Relaxed structures: F-43m YPtSb(110) on P3221 SiO2(01-11)

2 cells of YPtSb(110) on 2 of SiO2(01-11), with [1-10] along [2-1-10]; the film is strained by +5.0% and +4.2% in the plane and −3.4% along its normal. The learned potential PET-MAD placed the film on the substrate, for up to three pairs of terminations. DFT then relaxed up to 6 Å on each side of the interface, with the rest of the substrate held and the rest of the film rigid, and the same atoms of each slab alone.

The interface (72 O, 20 Pt, 20 Sb, 36 Si and 20 Y atoms), relaxed in r2SCAN+rVV10:
168
Lattice="4.874 0 0 0 13.6808 0 0 0 53.76" pbc="T T F"
O 3.545 5.478 6.517
O 1.108 12.318 6.517
O 1.809 3.472 7.316
O 4.245 10.313 7.316
Si 2.731 4.816 7.631
Si 0.294 11.656 7.631
O 4.761 1.616 7.781
O 2.324 8.456 7.781
Si 1.31 2.265 8.201
Si 3.747 9.106 8.201
O 2.303 0.99 8.33
O 4.74 7.83 8.33
O 1.646 5.864 8.42
O 4.083 12.705 8.42
Si 3.807 0.562 8.487
Si 1.37 7.403 8.487
O 3.58 4.306 8.989
O 1.143 11.146 8.989
O 1.1 2.708 9.762
O 3.537 9.549 9.762
O 4.152 0.84 10.432
O 1.715 7.68 10.432
Si 3.594 4.703 10.52
Si 1.157 11.543 10.52
O 4.586 5.973 10.804
O 2.149 12.813 10.804
Si 0.173 2.236 10.954
Si 2.61 9.077 10.954
O 2.179 5.136 11.155
O 4.616 11.976 11.155
O 4.017 3.386 11.383
Si 1.16 6.329 11.374
O 1.58 10.226 11.383
Si 3.597 13.17 11.374
O 1.107 1.922 12.21
O 3.544 8.762 12.21
O 1.107 6.646 12.95
O 3.544 13.487 12.95
Si 1.132 2.183 13.805
Si 3.569 9.024 13.805
O 4.112 5.115 13.954
O 1.675 11.955 13.954
O 2.092 3.444 14.126
O 4.529 10.285 14.126
Si 0.173 6.402 14.241
Si 2.61 13.242 14.241
O 4.529 2.519 14.356
O 2.092 9.36 14.356
O 1.675 0.849 14.528
O 4.112 7.689 14.528
Si 3.569 3.78 14.676
Si 1.132 10.621 14.676
O 1.107 6.158 15.531
O 3.544 12.998 15.531
O 3.544 4.042 16.272
O 1.107 10.882 16.272
Si 1.132 6.419 17.127
Si 3.569 13.259 17.127
O 1.675 2.51 17.275
O 4.112 9.351 17.275
O 4.529 0.84 17.447
O 2.092 7.68 17.447
Si 2.61 3.797 17.562
Si 0.173 10.638 17.562
O 4.529 6.755 17.677
O 2.092 13.595 17.677
O 1.675 5.085 17.85
O 4.112 11.925 17.85
Si 1.132 1.176 17.998
Si 3.569 8.016 17.998
O 3.544 3.553 18.853
O 1.107 10.393 18.853
O 1.107 1.437 19.593
O 3.544 8.277 19.593
O 4.051 13.589 20.429
Si 3.575 3.815 20.453
Si 1.121 10.654 20.451
O 1.703 6.735 20.71
Si 0.121 1.16 20.825
O 4.538 5.075 20.782
O 2.074 11.913 20.774
Si 2.632 8.042 20.92
O 2.098 4.141 21.006
O 4.513 11.006 20.984
O 4.13 2.477 21.158
O 1.671 9.319 21.169
Si 3.561 12.29 21.257
Si 1.133 5.38 21.385
O 1.045 0.787 22.082
O 3.555 7.85 22.238
O 3.615 12.708 22.813
O 1.06 5.549 22.989
Si 1.357 1.202 23.592
O 2.521 2.292 23.614
Si 3.721 8.17 23.817
O 4.762 9.405 23.976
O 2.057 11.021 23.955
Si 2.908 12.384 24.235
O 4.081 4.157 24.285
O 0.051 1.652 24.422
Si 0.211 5.405 24.362
O 2.274 8.487 24.516
O 1.734 13.539 24.46
O 4.306 6.856 24.591
Si 1.291 9.82 24.715
Si 3.616 2.647 24.806
O 3.92 12.457 25.445
O 1.145 5.334 25.679
Y 0.335 0.177 26.448
Pt 3.088 2.189 27.013
Y 0.93 7.104 26.999
Sb 0.887 10.28 27.18
Sb 0.87 3.597 27.281
Pt 3.372 8.824 27.434
Sb 3.167 0.451 29.1
Pt 0.801 12.454 29.164
Y 3.269 3.861 29.327
Pt 0.839 5.445 29.271
Sb 3.302 7.056 29.312
Y 3.263 10.835 29.28
Y 0.828 0.401 31.479
Pt 3.266 2.04 31.479
Sb 0.826 3.751 31.48
Y 0.828 7.241 31.479
Pt 3.266 8.88 31.479
Sb 0.826 10.592 31.48
Sb 3.263 0.331 33.723
Y 3.265 3.821 33.721
Pt 0.829 5.46 33.721
Sb 3.263 7.171 33.723
Y 3.265 10.661 33.721
Pt 0.829 12.3 33.721
Y 0.828 0.401 35.964
Pt 3.266 2.04 35.964
Sb 0.826 3.751 35.965
Y 0.828 7.241 35.964
Pt 3.266 8.88 35.964
Sb 0.826 10.592 35.965
Sb 3.263 0.331 38.207
Y 3.265 3.821 38.206
Pt 0.829 5.46 38.206
Sb 3.263 7.171 38.207
Y 3.265 10.661 38.206
Pt 0.829 12.3 38.206
Y 0.828 0.401 40.448
Pt 3.266 2.04 40.448
Sb 0.826 3.751 40.449
Y 0.828 7.241 40.448
Pt 3.266 8.88 40.448
Sb 0.826 10.592 40.449
Sb 3.263 0.331 42.691
Y 3.265 3.821 42.69
Pt 0.829 5.46 42.69
Sb 3.263 7.171 42.691
Y 3.265 10.661 42.69
Pt 0.829 12.3 42.69
Y 0.825 0.44 44.929
Pt 3.257 2.079 44.946
Sb 0.827 3.723 44.907
Y 0.825 7.28 44.929
Pt 3.257 8.92 44.946
Sb 0.827 10.563 44.907
Pt 0.825 5.473 46.927
Pt 0.825 12.313 46.927
Y 3.266 3.873 47.08
Y 3.266 10.713 47.08
Sb 3.264 0.29 47.216
Sb 3.264 7.131 47.216

The strained slab of F-43m YPtSb(110) alone (20 Pt, 20 Sb and 20 Y atoms), relaxed in r2SCAN+rVV10:
60
Lattice="4.874 0 0 0 13.6808 0 0 0 33.6" pbc="T T F"
Sb 0.778 3.43 6.64
Sb 0.778 10.27 6.64
Y 0.778 0.136 6.782
Y 0.781 6.976 6.782
Pt 3.214 1.7 6.971
Pt 3.22 8.54 6.971
Y 3.215 3.549 8.936
Y 3.214 10.389 8.935
Pt 0.778 5.237 8.964
Sb 3.217 6.826 8.968
Pt 0.777 12.078 8.963
Sb 3.215 13.667 8.968
Y 0.78 0.104 11.195
Pt 3.217 1.743 11.195
Sb 0.777 3.454 11.197
Y 0.78 6.944 11.195
Pt 3.217 8.583 11.195
Sb 0.777 10.295 11.197
Sb 3.214 0.034 13.439
Y 3.217 3.524 13.438
Pt 0.78 5.163 13.438
Sb 3.214 6.874 13.439
Y 3.217 10.364 13.438
Pt 0.78 12.003 13.438
Y 0.78 0.104 15.68
Pt 3.217 1.743 15.68
Sb 0.777 3.454 15.681
Y 0.78 6.944 15.68
Pt 3.217 8.583 15.68
Sb 0.777 10.295 15.681
Sb 3.214 0.034 17.923
Y 3.217 3.524 17.922
Pt 0.78 5.163 17.922
Sb 3.214 6.874 17.923
Y 3.217 10.364 17.922
Pt 0.78 12.003 17.922
Y 0.78 0.104 20.164
Pt 3.217 1.743 20.164
Sb 0.777 3.454 20.165
Y 0.78 6.944 20.164
Pt 3.217 8.583 20.164
Sb 0.777 10.295 20.165
Sb 3.214 0.034 22.408
Y 3.217 3.524 22.406
Pt 0.78 5.163 22.406
Sb 3.214 6.874 22.408
Y 3.217 10.364 22.406
Pt 0.78 12.003 22.406
Y 0.776 0.143 24.645
Sb 0.779 3.426 24.623
Y 0.776 6.983 24.645
Sb 0.779 10.266 24.623
Pt 3.208 1.782 24.663
Pt 3.208 8.623 24.663
Pt 0.776 5.176 26.643
Pt 0.776 12.016 26.643
Y 3.218 3.576 26.796
Y 3.218 10.416 26.796
Sb 3.215 6.834 26.933
Sb 3.215 13.674 26.933
